Relaxed structures from a DFT study of the aqueous cleavage of the Si-O bond of Si(OH)2F-OSiH3 (a cluster model of SiO2) by HO2⁻ (keeping its O-O bond); 3 further explicit waters

They can include metastable forms and fragments. Learned potentials proposed many of the starting structures.

The reactants' complex (1 F, 12 H, 8 O and 2 Si atoms, charge -1, singlet), relaxed in B3LYP-D4 in a continuum of water:
23
pbc="F F F"
O -0.186 0.407 -0.057
Si 1.195 -0.121 0.51
O 1.386 -1.743 0.347
F 1.316 0.183 2.105
O 2.526 0.6 -0.097
Si 3.22 1.356 -1.381
O -1.556 -1.507 -1.211
O -1.154 -2.583 -0.333
O -0.271 2.675 -1.472
O -2.21 0.66 1.648
O -2.634 -2.016 1.805
H -1.047 -0.719 -0.827
H 0.543 -2.212 0.139
H 2.462 1.073 -2.624
H 3.252 2.818 -1.142
H 4.607 0.852 -1.523
H -1.741 -2.444 0.47
H -0.052 2.425 -2.381
H -0.236 1.821 -0.96
H -1.425 0.622 1.027
H -1.872 1.06 2.463
H -2.54 -1.025 1.815
H -3.581 -2.181 1.678

The products' complex (1 F, 12 H, 8 O and 2 Si atoms, charge -1, singlet), relaxed in B3LYP-D4 in a continuum of water:
23
pbc="F F F"
O -0.529 -0.044 -3.01
Si 0.283 0.848 -1.916
O 0.822 0.08 -0.653
F 1.471 1.594 -2.739
O 0.979 0.977 1.705
Si 1.271 -0.113 2.906
O -0.623 2.234 -1.591
O -1.841 1.835 -0.903
O 0.299 -2.44 -0.102
O -1.151 2.647 1.537
O -0.882 -2.668 -2.534
H -0.646 -1.021 -2.855
H 0.928 0.63 0.731
H 1.393 0.646 4.173
H 2.529 -0.864 2.656
H 0.162 -1.096 3.036
H -1.644 2.14 0.033
H 0.494 -1.471 -0.285
H -0.345 -2.436 0.623
H -0.373 2.055 1.7
H -1.797 2.414 2.22
H -0.33 -3.23 -3.099
H -0.469 -2.717 -1.633

An intermediate (1 F, 12 H, 8 O and 2 Si atoms, charge -1, singlet), relaxed in B3LYP-D4 in a continuum of water:
23
pbc="F F F"
O 0.329 -0.626 -2.915
Si 0.749 -0.121 -1.378
O 1.019 -1.273 -0.179
F 2.41 -0.175 -1.846
O 0.881 1.491 -0.966
Si 2.108 2.581 -0.93
O -0.974 0.06 -0.86
O -1.816 -1.074 -1.186
O -1.081 -2.611 0.926
O -1.707 1.143 1.48
O -1.906 -1.058 3.072
H -0.62 -0.807 -3
H 1.918 -1.634 -0.179
H 3.208 2.142 -0.035
H 1.548 3.85 -0.402
H 2.658 2.834 -2.285
H -1.677 -1.685 -0.411
H -0.214 -2.214 0.678
H -1.36 -2.122 1.736
H -1.009 1.769 1.722
H -1.412 0.754 0.612
H -1.243 -1.014 3.776
H -1.81 -0.207 2.571
